Relaxed point defects in CuGaGeTe4 (I-4)

Each is one defect in a periodic cell, named by the atoms that it adds and removes. Nearby atoms may have rearranged, and its site needn't be the most stable one. Unless it was free, the lattice is the bulk crystal's, which may come from another functional.

Cu in place of one Ge atom (Cu9Ga8Ge7Te32, charge -1, atomic moments summing to 1.4 μB), relaxed in r2SCAN+rVV10:
56
Lattice="-11.7894 0 0 0 -11.7894 0 -5.8947 -5.8947 11.6576" pbc="T T T"
Cu -11.791 -11.783 0.016
Ge -2.927 -8.871 0.02
Cu -11.781 -5.893 0.034
Ge -8.862 -2.947 0.006
Te -7.47 -10.465 1.523
Te -10.204 -7.255 1.528
Te -4.347 -7.259 1.528
Te -7.437 -4.539 1.53
Te -1.567 -4.546 1.538
Te -4.33 -1.349 1.513
Te -1.541 -10.456 1.584
Te -10.24 -1.352 1.557
Ga -5.918 -8.859 2.929
Ga -5.89 -2.933 2.935
Ga -11.704 -8.889 2.987
Ga -11.872 -2.897 2.995
Te -13.394 -13.094 4.348
Te -7.536 -13.148 4.269
Te -4.287 -10.426 4.28
Te -13.402 -7.276 4.253
Te -7.527 -7.254 4.288
Te -10.193 -4.522 4.267
Te -4.279 -4.524 4.304
Te -10.196 -10.452 4.388
Cu -2.953 -14.709 5.811
Cu -11.778 -11.807 5.848
Ge -5.904 -11.801 5.827
Cu -8.829 -8.842 5.838
Cu -2.954 -8.833 5.813
Ge -11.796 -5.904 5.804
Cu -8.84 -2.971 5.812
Ge -5.896 -5.902 5.854
Te -10.371 -13.338 7.257
Te -13.174 -10.222 7.251
Te -13.161 -4.282 7.343
Te -4.498 -13.378 7.371
Te -7.276 -10.208 7.377
Te -10.411 -7.497 7.36
Te -4.491 -7.507 7.356
Te -7.286 -4.282 7.355
Ga -8.865 -11.872 8.733
Ga -14.708 -11.707 8.707
Ga -14.727 -5.894 8.74
Ga -8.863 -5.876 8.757
Te -16.366 -16.114 10.094
Te -10.482 -16.087 10.118
Te -13.127 -13.346 10.084
Te -16.374 -10.216 10.134
Te -10.472 -10.225 10.07
Te -13.123 -7.481 10.115
Te -7.243 -7.456 10.121
Te -7.212 -13.366 10.159
Ge -14.733 -14.741 11.631
Cu -11.789 -11.788 11.642
Ge -8.857 -8.869 11.639
Cu -11.79 -5.903 11.65

Cu in place of one Ge atom (Cu9Ga8Ge7Te32, charge -2, atomic moments summing to 0.7 μB), relaxed in r2SCAN+rVV10:
56
Lattice="-11.7894 0 0 0 -11.7894 0 -5.8947 -5.8947 11.6576" pbc="T T T"
Cu -11.793 -11.787 0.012
Cu -5.884 -11.785 -0.001
Ge -2.923 -8.87 0.008
Cu -11.796 -5.9 0.049
Te -7.434 -10.444 1.53
Te -10.207 -7.26 1.535
Te -4.335 -7.255 1.522
Te -1.582 -4.552 1.547
Te -7.441 -4.534 1.523
Te -10.231 -1.361 1.545
Te -4.324 -1.345 1.52
Te -1.544 -10.455 1.579
Ga -5.9 -8.845 2.941
Ga -5.888 -2.932 2.934
Ga -11.688 -8.912 2.991
Ga -11.884 -2.891 2.976
Te -7.539 -13.159 4.268
Te -13.376 -13.076 4.308
Te -10.191 -10.501 4.338
Te -4.278 -10.42 4.296
Te -13.392 -7.294 4.257
Te -7.522 -7.259 4.3
Te -10.199 -4.506 4.263
Te -4.285 -4.528 4.31
Cu -8.873 -14.73 5.83
Cu -2.938 -14.689 5.791
Cu -11.797 -11.785 5.835
Ge -5.909 -11.803 5.824
Cu -14.704 -8.853 5.836
Cu -8.847 -8.878 5.815
Ge -11.794 -5.901 5.798
Ge -5.899 -5.9 5.873
Te -10.404 -13.322 7.288
Te -13.158 -10.248 7.323
Te -10.406 -7.501 7.344
Te -13.164 -4.279 7.335
Te -7.31 -4.273 7.35
Te -4.497 -13.381 7.362
Te -7.282 -10.21 7.373
Te -4.469 -7.51 7.356
Ga -8.886 -11.868 8.731
Ga -14.716 -11.708 8.721
Ga -14.72 -5.891 8.744
Ga -8.869 -5.881 8.75
Te -16.359 -16.113 10.103
Te -10.478 -16.093 10.112
Te -13.131 -13.354 10.083
Te -7.218 -13.352 10.149
Te -16.39 -10.23 10.141
Te -10.485 -10.211 10.063
Te -13.113 -7.457 10.124
Te -7.248 -7.459 10.117
Ge -14.721 -14.738 11.644
Cu -11.79 -11.789 11.639
Ge -8.866 -8.871 11.642
Ge -14.756 -8.839 11.642

Ga in place of one Te atom (Cu8Ga9Ge8Te31, charge +1), relaxed in r2SCAN+rVV10:
56
Lattice="-11.7894 0 0 0 -11.7894 0 -5.8947 -5.8947 11.6576" pbc="T T T"
Cu -5.87 -11.756 0.005
Ge -8.857 -8.874 0.015
Ge -3.119 -2.936 0.004
Cu -6.048 -6.058 0.093
Te -1.549 -10.419 1.523
Te -10.235 -7.211 1.489
Te -4.27 -7.216 1.493
Te -7.378 -4.451 1.48
Te -1.548 -4.468 1.502
Te -10.213 -1.309 1.511
Te -7.416 -10.42 1.551
Te -4.292 -1.245 1.591
Ga -11.782 -8.815 2.927
Ga -11.802 -2.894 2.92
Ga -5.89 -8.806 2.959
Ga -5.837 -2.862 2.964
Te -13.441 -13.104 4.254
Te -7.519 -13.118 4.275
Te -10.165 -10.414 4.261
Te -4.263 -10.369 4.349
Te -13.406 -7.261 4.299
Te -7.519 -7.219 4.272
Te -10.162 -4.488 4.253
Te -4.253 -4.528 4.256
Cu -2.951 -14.715 5.793
Ge -11.785 -11.796 5.8
Cu -8.819 -8.836 5.796
Ge -11.769 -5.897 5.811
Ge -5.864 -5.894 5.822
Cu -8.781 -2.968 5.799
Ge -5.923 -11.763 5.855
Cu -14.655 -8.845 5.898
Te -10.454 -13.494 7.267
Te -10.348 -7.473 7.346
Te -13.213 -4.328 7.326
Te -4.494 -13.37 7.351
Te -13.061 -10.194 7.43
Te -7.387 -10.218 7.413
Te -4.53 -7.543 7.371
Te -7.22 -4.272 7.358
Ga -14.726 -11.768 8.735
Ga -9.05 -11.846 8.706
Ga -14.728 -5.959 8.746
Ga -8.795 -5.871 8.745
Te -16.344 -16.121 10.083
Te -10.464 -16.098 10.068
Te -13.136 -13.405 10.067
Te -7.287 -13.293 10.075
Te -16.374 -10.201 10.064
Te -13.074 -7.488 10.142
Te -7.283 -7.51 10.137
Ga -10.355 -10.638 10.489
Ge -8.823 -14.753 11.601
Cu -5.92 -11.77 11.63
Ge -14.775 -8.818 11.611
Cu -5.922 -5.892 11.625

Ga in place of one Te atom (Cu8Ga9Ge8Te31, charge -1), loosely relaxed in r2SCAN+rVV10:
56
Lattice="-11.7894 0 0 0 -11.7894 0 -5.8947 -5.8947 11.6576" pbc="T T T"
Cu -5.84 -11.778 0.024
Cu -0.042 -11.789 0.01
Ge -8.834 -2.932 0.008
Cu -6.144 -5.894 0.127
Te -7.421 -10.443 1.543
Te -1.579 -10.384 1.511
Te -10.234 -7.263 1.486
Te -4.347 -7.168 1.479
Te -1.572 -4.494 1.461
Te -10.227 -1.317 1.526
Te -4.27 -1.344 1.544
Te -7.565 -4.5 1.678
Ga -11.794 -8.828 2.925
Ga -5.864 -8.804 2.908
Ga -11.805 -2.957 2.883
Ga -5.863 -2.902 2.913
Te -13.402 -13.152 4.259
Te -7.501 -13.139 4.271
Te -10.168 -10.405 4.276
Te -4.255 -10.396 4.275
Te -13.424 -7.262 4.286
Te -7.485 -7.241 4.272
Te -10.2 -4.559 4.265
Te -4.261 -4.515 4.278
Cu -14.72 -14.727 5.836
Ge -11.749 -11.839 5.812
Ge -5.884 -11.762 5.812
Cu -8.807 -8.832 5.817
Ge -11.81 -5.899 5.846
Ge -5.849 -5.9 5.834
Cu -8.815 -2.983 5.778
Cu -14.668 -8.873 5.861
Te -10.346 -13.421 7.31
Te -7.25 -10.173 7.345
Te -7.238 -4.273 7.338
Te -4.484 -13.357 7.356
Te -13.073 -10.219 7.395
Te -10.347 -7.478 7.366
Te -4.464 -7.53 7.373
Te -13.165 -4.28 7.389
Ga -14.708 -11.777 8.764
Ga -9.006 -11.601 8.751
Ga -14.693 -5.936 8.77
Ga -8.795 -5.867 8.756
Te -7.279 -13.283 10.039
Te -16.367 -16.157 10.081
Te -10.447 -16.085 10.092
Te -13.153 -13.405 10.144
Te -16.336 -10.19 10.097
Te -13.043 -7.505 10.143
Te -7.262 -7.47 10.127
Ga -10.568 -10.603 10.394
Ge -9.013 -8.917 11.502
Ge -14.763 -14.801 11.64
Ge -8.829 -14.667 11.596
Cu -5.903 -11.789 11.632

Ga in place of one Te atom (Cu8Ga9Ge8Te31, charge -3), loosely relaxed in r2SCAN+rVV10:
56
Lattice="-11.7894 0 0 0 -11.7894 0 -5.8947 -5.8947 11.6576" pbc="T T T"
Cu -0.032 -5.898 0.002
Ge -8.862 -2.935 0.004
Cu -5.86 -0.01 0.017
Cu -11.708 -11.653 0.05
Te -4.4 -7.129 1.392
Te -7.436 -10.392 1.487
Te -1.538 -10.374 1.537
Te -10.214 -7.216 1.53
Te -7.465 -4.523 1.55
Te -1.552 -4.447 1.492
Te -10.151 -1.251 1.535
Te -4.257 -1.339 1.551
Ga -5.94 -8.73 2.887
Ga -11.788 -2.869 2.874
Ga -5.858 -2.911 2.885
Ga -11.825 -8.769 2.966
Te -4.272 -10.314 4.181
Te -10.23 -4.422 4.213
Te -7.476 -13.17 4.286
Te -13.44 -13.124 4.266
Te -10.193 -10.379 4.306
Te -13.393 -7.195 4.299
Te -4.294 -4.55 4.272
Te -7.599 -7.254 4.352
Ge -11.775 -11.838 5.831
Ge -5.82 -11.774 5.753
Cu -2.966 -8.789 5.787
Cu -14.672 -3.004 5.803
Cu -8.844 -2.958 5.808
Cu -8.836 -8.894 5.943
Ge -11.51 -6.136 5.949
Ge -5.904 -5.915 5.851
Te -4.498 -13.441 7.284
Te -7.197 -10.297 7.34
Te -13.242 -10.223 7.296
Te -13.102 -4.397 7.314
Te -10.367 -13.386 7.359
Te -4.508 -7.519 7.391
Te -7.417 -4.421 7.378
Te -10.322 -8.086 7.931
Ga -14.768 -11.836 8.712
Ga -14.692 -5.887 8.731
Ga -9.005 -11.58 8.918
Ga -8.819 -6.144 8.867
Te -16.359 -16.058 10.025
Ga -10.704 -10.081 10.031
Te -10.425 -16.167 10.075
Te -13.111 -13.348 10.081
Te -7.271 -13.328 10.083
Te -16.365 -10.227 10.089
Te -13.096 -7.499 10.126
Te -7.095 -7.44 10.29
Cu -11.905 -11.629 11.519
Ge -8.951 -8.913 11.476
Ge -14.755 -14.708 11.607
Ge -8.848 -14.711 11.619

Ga in place of one Cu atom (Cu7Ga9Ge8Te32, charge +2), relaxed in r2SCAN+rVV10:
56
Lattice="-11.7894 0 0 0 -11.7894 0 -5.8947 -5.8947 11.6576" pbc="T T T"
Ga -11.786 -11.79 0.012
Cu -5.888 -11.79 0.006
Ge -8.801 -8.823 0.043
Cu -5.894 -5.891 0.012
Ge -2.982 -3.001 0.05
Te -7.443 -10.462 1.548
Te -10.215 -7.224 1.532
Te -4.313 -7.246 1.547
Te -1.542 -4.579 1.543
Te -4.318 -1.337 1.538
Te -1.603 -10.382 1.567
Te -7.461 -4.552 1.559
Te -10.17 -1.415 1.565
Ga -5.909 -8.833 2.942
Ga -5.873 -2.954 2.937
Ga -11.726 -8.806 2.987
Ga -11.846 -2.983 2.995
Te -7.499 -13.17 4.29
Te -13.442 -13.135 4.275
Te -10.152 -10.448 4.289
Te -4.296 -10.412 4.304
Te -13.42 -7.256 4.274
Te -7.539 -7.247 4.272
Te -10.167 -4.536 4.298
Te -4.268 -4.549 4.284
Cu -8.842 -14.735 5.835
Ge -11.796 -11.799 5.822
Ge -5.899 -11.796 5.835
Cu -14.725 -8.844 5.832
Cu -8.845 -8.838 5.824
Ge -11.796 -5.905 5.829
Ge -5.898 -5.909 5.811
Cu -2.944 -2.955 5.82
Te -7.243 -4.272 7.349
Te -10.425 -13.408 7.355
Te -4.479 -13.38 7.354
Te -13.141 -10.177 7.359
Te -7.293 -10.2 7.356
Te -10.399 -7.502 7.365
Te -4.532 -7.529 7.352
Te -13.173 -4.292 7.363
Ga -14.722 -11.77 8.738
Ga -8.867 -11.803 8.732
Ga -14.716 -5.959 8.688
Ga -8.879 -5.82 8.688
Te -16.331 -16.069 10.061
Te -10.514 -16.098 10.082
Te -13.122 -13.364 10.112
Te -7.226 -13.358 10.099
Te -16.376 -10.212 10.086
Te -10.472 -10.207 10.098
Te -13.099 -7.467 10.105
Te -7.282 -7.493 10.079
Ge -8.894 -14.702 11.582
Cu -17.676 -11.794 11.646
Ge -14.692 -8.901 11.588

Ge in place of one Te atom (Cu8Ga8Ge9Te31, charge -2), loosely relaxed in r2SCAN+rVV10:
56
Lattice="-11.7894 0 0 0 -11.7894 0 -5.8947 -5.8947 11.6576" pbc="T T T"
Cu -5.885 -11.783 0.021
Cu -0.029 -5.892 0.003
Ge -8.883 -2.941 0.017
Cu -11.714 -11.682 0.052
Te -4.395 -7.144 1.407
Te -7.452 -10.387 1.509
Te -1.54 -10.377 1.53
Te -10.208 -7.209 1.526
Te -7.421 -4.524 1.502
Te -1.574 -4.483 1.506
Te -4.266 -1.354 1.508
Te -10.186 -1.291 1.564
Ga -5.948 -8.735 2.905
Ga -11.818 -2.901 2.909
Ga -5.861 -2.916 2.884
Ga -11.816 -8.769 2.951
Te -4.287 -10.34 4.198
Te -10.234 -4.463 4.238
Te -7.491 -13.175 4.275
Te -13.452 -13.128 4.278
Te -10.197 -10.376 4.311
Te -13.39 -7.198 4.298
Te -4.3 -4.547 4.279
Te -7.601 -7.247 4.361
Ge -11.794 -11.815 5.827
Ge -5.835 -11.8 5.757
Cu -2.967 -8.799 5.783
Cu -14.683 -3.005 5.817
Cu -8.855 -2.963 5.807
Ge -11.537 -6.136 5.945
Ge -5.916 -5.903 5.854
Cu -8.855 -8.885 5.956
Te -4.516 -13.452 7.301
Te -7.178 -10.264 7.334
Te -13.257 -10.223 7.313
Te -13.093 -4.391 7.31
Te -10.356 -13.351 7.359
Te -4.498 -7.495 7.38
Te -7.43 -4.419 7.386
Te -10.395 -8.055 7.898
Ga -14.783 -11.838 8.721
Ga -14.694 -5.87 8.728
Ga -8.918 -11.622 8.841
Ga -8.857 -6.129 8.861
Ge -10.466 -10.1 9.999
Te -10.451 -16.153 10.076
Te -16.345 -16.061 10.054
Te -13.097 -13.324 10.075
Te -7.269 -13.329 10.092
Te -16.375 -10.218 10.093
Te -13.148 -7.473 10.155
Te -7.112 -7.447 10.254
Cu -11.808 -11.577 11.453
Ge -8.903 -8.906 11.506
Ge -14.732 -14.691 11.613
Ge -8.861 -14.718 11.622

Ge in place of one Cu atom (Cu7Ga8Ge9Te32, charge +1), relaxed in r2SCAN+rVV10:
56
Lattice="-11.7894 0 0 0 -11.7894 0 -5.8947 -5.8947 11.6576" pbc="T T T"
Ge -8.746 -8.836 0.013
Ge -2.984 -8.811 0.033
Cu -11.771 -5.919 0
Cu -5.967 -5.865 0.022
Cu -5.862 -0.023 0.019
Te -10.193 -7.266 1.518
Te -4.37 -7.187 1.525
Te -1.541 -4.59 1.542
Te -4.28 -1.385 1.52
Te -10.259 -1.316 1.503
Te -7.409 -10.462 1.552
Te -7.497 -4.509 1.559
Te -1.749 -10.305 1.866
Ga -5.867 -8.824 2.936
Ga -5.872 -2.956 2.941
Ga -11.829 -2.948 2.941
Ga -11.694 -8.794 3.042
Te -13.425 -13.151 4.302
Te -7.501 -13.185 4.266
Te -10.116 -10.456 4.319
Te -4.231 -10.414 4.257
Te -7.519 -7.273 4.294
Te -13.382 -7.236 4.293
Te -4.259 -4.555 4.28
Te -10.14 -4.489 4.258
Cu -2.983 -14.731 5.829
Ge -11.762 -11.819 5.84
Ge -5.927 -11.715 5.797
Cu -14.693 -8.847 5.826
Ge -5.877 -5.92 5.819
Ge -11.795 -5.813 5.799
Cu -8.801 -2.961 5.846
Cu -8.845 -8.834 5.861
Te -4.551 -13.354 7.324
Te -10.455 -7.458 7.315
Te -10.379 -13.427 7.364
Te -13.141 -10.208 7.36
Te -7.301 -10.161 7.44
Te -4.488 -7.533 7.352
Te -13.186 -4.254 7.369
Te -7.239 -4.317 7.372
Ga -14.741 -11.812 8.719
Ga -14.658 -5.962 8.682
Ga -8.866 -5.908 8.694
Ga -8.866 -11.811 8.783
Te -7.348 -7.766 9.89
Te -16.182 -15.994 9.965
Te -10.436 -16.136 10.126
Te -7.224 -13.393 10.137
Te -13.094 -13.341 10.106
Te -10.544 -10.252 10.093
Te -16.359 -10.232 10.094
Te -13.079 -7.487 10.116
Ge -6.141 -17.575 11.534
Ge -14.737 -8.846 11.605
Ge -8.899 -8.967 11.651

Ge in place of one Ga atom (Cu8Ga7Ge9Te32, charge -1), relaxed in r2SCAN+rVV10:
56
Lattice="-11.7894 0 0 0 -11.7894 0 -5.8947 -5.8947 11.6576" pbc="T T T"
Cu -5.893 -11.746 0.008
Ge -2.918 -8.993 0.046
Ge -8.84 -8.745 0.015
Cu -11.729 -5.832 0.015
Ge -8.828 -3.027 0.014
Ge -2.944 -2.912 0.006
Cu -0.036 -0.065 0.01
Te -7.47 -10.4 1.532
Te -4.291 -7.294 1.524
Te -9.968 -6.947 1.529
Te -1.56 -4.533 1.537
Te -10.204 -1.382 1.528
Te -4.288 -1.268 1.546
Te -1.748 -10.786 1.592
Te -7.457 -4.664 1.566
Ge -11.81 -8.827 2.596
Ga -5.899 -2.94 2.799
Ga -5.898 -8.825 2.93
Ga -11.792 -2.939 2.932
Te -7.509 -13.154 4.241
Te -10.23 -10.387 4.223
Te -13.366 -7.27 4.246
Te -13.405 -13.17 4.318
Te -4.317 -10.397 4.335
Te -7.512 -7.26 4.313
Te -10.207 -4.498 4.342
Te -4.289 -4.524 4.256
Cu -8.809 -14.703 5.834
Ge -11.767 -11.765 5.817
Ge -5.938 -11.808 5.834
Cu -8.883 -8.862 5.802
Cu -14.711 -8.808 5.822
Ge -11.841 -5.898 5.846
Ge -5.879 -5.873 5.824
Cu -2.974 -2.974 5.832
Te -10.37 -13.364 7.367
Te -4.519 -13.396 7.361
Te -13.159 -10.177 7.363
Te -7.31 -10.193 7.374
Te -10.416 -7.498 7.352
Te -4.485 -7.47 7.366
Te -13.195 -4.278 7.415
Te -7.269 -4.285 7.377
Ga -14.738 -11.791 8.732
Ga -8.86 -5.898 8.737
Ga -8.829 -11.794 8.835
Ga -14.764 -5.874 8.839
Te -16.365 -10.183 10.047
Te -10.48 -16.091 10.067
Te -13.105 -13.382 10.059
Te -10.482 -10.195 10.148
Te -7.227 -7.497 10.064
Te -16.404 -16.08 10.194
Te -7.207 -13.368 10.219
Te -13.12 -7.465 10.172
Cu -11.773 -11.844 11.649

Ge in place of one Ga atom (Cu16Ga15Ge17Te64, charge +1), relaxed in r2SCAN+rVV10:
112
Lattice="0 -11.7894 -11.6576 -11.7894 0 -11.6576 11.7894 0 -11.6576" pbc="T T T"
Ge 0.001 -8.841 -32.038
Te 1.635 -10.432 -30.69
Cu -2.941 -8.851 -29.146
Te -1.375 -10.188 -27.605
Te 4.501 -10.179 -27.616
Te 1.372 -7.493 -27.6
Ga 2.947 -11.784 -26.213
Ga -2.944 -5.9 -26.212
Te -4.569 -10.209 -24.861
Te 1.322 -10.206 -24.864
Te 7.222 -10.22 -24.851
Te -1.322 -7.482 -24.862
Te 4.569 -7.479 -24.858
Te 1.326 -4.319 -24.865
Cu -11.781 -11.773 -23.299
Cu -0.004 -11.787 -23.308
Ge -8.821 -8.873 -23.328
Ge -2.947 -8.843 -23.319
Ge 2.943 -8.842 -23.32
Cu -5.886 -5.887 -23.308
Cu -0.003 -5.895 -23.308
Cu 5.886 -5.887 -23.31
Te -7.453 -10.451 -21.763
Te -1.571 -10.443 -21.775
Te 4.319 -10.444 -21.778
Te 10.221 -10.441 -21.775
Te -4.322 -7.237 -21.781
Te 1.567 -7.24 -21.78
Te 7.449 -7.227 -21.765
Te -1.574 -4.553 -21.776
Te 4.318 -4.548 -21.777
Te 1.569 -1.354 -21.78
Ga -5.879 -8.838 -20.388
Ga 0.002 -8.843 -20.391
Ga 5.882 -8.846 -20.389
Ga 0.003 -2.96 -20.394
Ga -5.893 -2.948 -20.376
Te -4.268 -10.429 -19.034
Te 1.619 -10.424 -19.028
Te 7.506 -10.425 -19.033
Te -7.508 -7.262 -19.037
Te -1.619 -7.264 -19.032
Te 4.267 -7.259 -19.035
Te 10.151 -7.253 -19.036
Te -4.275 -4.535 -19.027
Te 1.62 -4.533 -19.028
Te 7.513 -4.521 -19.016
Te -1.629 -1.375 -19.045
Te 4.275 -1.375 -19.018
Ge -5.894 -11.78 -17.489
Cu -8.855 -8.827 -17.487
Cu -2.949 -8.84 -17.48
Cu 2.943 -8.84 -17.48
Ge -11.769 -5.873 -17.48
Ge -5.898 -5.897 -17.484
Ge -0.001 -5.898 -17.489
Ge 5.891 -5.903 -17.489
Cu 2.945 -2.959 -17.472
Cu -2.953 -2.949 -17.482
Cu 8.836 -2.931 -17.472
Ge -5.896 -0.002 -17.484
Ge -0.024 -0.025 -17.48
Te 4.511 -10.186 -15.951
Te 7.284 -7.501 -15.955
Te -7.276 -4.287 -15.953
Te -1.378 -4.289 -15.954
Te 10.399 -4.29 -15.953
Te -1.373 -10.179 -15.948
Te -4.514 -7.496 -15.945
Te 1.371 -7.503 -15.941
Te 4.519 -4.298 -15.944
Te -4.518 -1.606 -15.947
Te 1.385 -1.604 -15.947
Te 7.266 -1.591 -15.939
Ga -2.938 -11.783 -14.568
Ga -8.832 -5.892 -14.559
Ga -2.949 -5.885 -14.569
Ga 2.943 -5.899 -14.566
Ga -8.836 -0.009 -14.569
Ga -2.953 -0.004 -14.559
Te 1.33 -10.208 -13.212
Te -1.33 -7.479 -13.208
Te 4.569 -7.469 -13.194
Te -4.573 -4.313 -13.208
Te 1.323 -4.332 -13.19
Te 7.226 -4.312 -13.208
Te -7.218 -1.584 -13.204
Te -1.328 -1.58 -13.203
Te 4.562 -1.587 -13.206
Te 10.466 -1.565 -13.189
Ge -2.973 -8.809 -11.67
Ge -2.949 -2.951 -11.67
Ge 2.943 -2.95 -11.658
Ge -8.843 -2.949 -11.67
Ge 8.844 -2.948 -11.659
Cu -5.892 -0.002 -11.652
Cu 5.88 -0.005 -11.651
Cu -0.015 -5.906 -11.64
Te 1.565 -7.237 -10.119
Te -1.572 -4.54 -10.114
Te 4.327 -4.55 -10.119
Te -4.321 -1.345 -10.126
Te 1.571 -1.339 -10.123
Te 7.459 -1.344 -10.126
Ga -5.894 -2.946 -8.752
Ga 0.001 -2.935 -8.737
Te 1.626 -4.524 -7.386
Te -1.62 -1.366 -7.373
Te 4.274 -1.364 -7.372
Cu 2.944 -2.943 -5.825
Ge -0.001 0 -5.831
Te 1.375 -1.603 -4.29

Ga in place of one Ge atom (Cu16Ga17Ge15Te64, charge -1), relaxed in r2SCAN+rVV10:
112
Lattice="0 -11.7894 -11.6576 -11.7894 0 -11.6576 11.7894 0 -11.6576" pbc="T T T"
Ga 0.037 -8.863 -32.014
Te 1.627 -10.421 -30.672
Ga -0.001 -11.785 -29.147
Cu 2.955 -8.842 -29.126
Te -1.383 -10.187 -27.617
Te 4.519 -10.187 -27.592
Te 1.373 -7.502 -27.606
Ga -2.928 -11.762 -26.255
Ga -8.835 -11.787 -26.218
Ga -2.946 -5.904 -26.22
Ga 2.939 -5.898 -26.225
Te -4.557 -10.224 -24.857
Te 1.328 -10.214 -24.878
Te 7.227 -10.21 -24.852
Te -1.317 -7.467 -24.857
Te 4.562 -7.473 -24.862
Te 1.334 -4.318 -24.848
Cu 5.884 -11.787 -23.315
Ge -8.837 -8.835 -23.309
Ge -2.948 -8.836 -23.331
Ge 2.936 -8.848 -23.328
Ge 8.85 -8.848 -23.305
Cu -0.004 -5.891 -23.302
Cu 5.89 -5.895 -23.305
Ge 2.935 -2.93 -23.304
Cu -0.005 0 -23.29
Te -7.455 -10.452 -21.792
Te -1.567 -10.438 -21.792
Te 4.325 -10.437 -21.78
Te 10.221 -10.442 -21.753
Te -4.329 -7.24 -21.781
Te 1.571 -7.237 -21.779
Te 7.461 -7.241 -21.775
Te -1.567 -4.545 -21.778
Te 4.325 -4.539 -21.778
Te 1.565 -1.336 -21.75
Ga 5.903 -8.85 -20.383
Ga -5.901 -8.845 -20.401
Ga -0.003 -8.837 -20.399
Ga -5.887 -2.944 -20.4
Ga -0.037 -2.924 -20.36
Ga 5.89 -2.939 -20.381
Te -4.28 -10.422 -19.036
Te 1.619 -10.42 -19.038
Te 7.53 -10.433 -19.039
Te -7.509 -7.269 -19.022
Te -1.617 -7.268 -19.02
Te 4.289 -7.265 -19.024
Te 10.178 -7.264 -19.038
Te -4.271 -4.527 -19.033
Te 1.614 -4.527 -19.046
Te 7.508 -4.533 -19.032
Te -1.621 -1.373 -19.008
Te 4.265 -1.363 -19.03
Ge -5.907 -11.78 -17.49
Ge -0.001 -11.786 -17.49
Cu -2.956 -8.845 -17.477
Cu 2.942 -8.837 -17.483
Cu 8.847 -8.839 -17.491
Ge -5.894 -5.889 -17.501
Ge 0.002 -5.882 -17.49
Ge 5.894 -5.891 -17.469
Ge 11.784 -5.898 -17.49
Cu 2.936 -2.952 -17.489
Cu 8.837 -2.953 -17.482
Cu -8.842 -2.945 -17.477
Cu -2.964 -2.944 -17.471
Ge -5.887 -0.001 -17.492
Te 4.514 -10.182 -15.956
Te -4.518 -7.486 -15.951
Te 1.375 -7.49 -15.95
Te 7.279 -7.504 -15.957
Te 4.507 -4.282 -15.953
Te 1.375 -1.6 -15.96
Te 7.268 -1.6 -15.956
Te -1.383 -10.187 -15.946
Te -7.276 -4.297 -15.95
Te -1.379 -4.28 -15.948
Te 10.406 -4.294 -15.949
Te -4.527 -1.598 -15.939
Ga -2.937 -5.892 -14.568
Ga 2.945 -5.886 -14.564
Ga 2.926 -0.03 -14.596
Ga 8.836 -0.003 -14.561
Te 1.337 -10.221 -13.184
Te -1.328 -7.478 -13.201
Te 4.566 -7.475 -13.211
Te -4.557 -4.324 -13.194
Te 1.322 -4.327 -13.192
Te 7.229 -4.319 -13.202
Te -7.222 -1.586 -13.203
Te -1.322 -1.583 -13.233
Te 4.563 -1.572 -13.208
Te 10.456 -1.576 -13.195
Cu 5.891 -5.895 -11.655
Ge -2.937 -2.933 -11.672
Ge 2.945 -2.945 -11.673
Ge 8.837 -2.946 -11.65
Cu -5.891 -0.003 -11.658
Cu -0.005 -0.001 -11.671
Cu -0.005 -5.897 -11.648
Te 1.559 -7.24 -10.122
Te -1.578 -4.548 -10.124
Te 4.325 -4.543 -10.125
Te -4.329 -1.347 -10.123
Te 1.558 -1.347 -10.132
Te 7.45 -1.333 -10.132
Ga 0.001 -2.954 -8.741
Te 1.621 -4.527 -7.372
Te -1.615 -1.376 -7.37
Te 4.283 -1.373 -7.371
Te 1.379 -1.597 -4.289
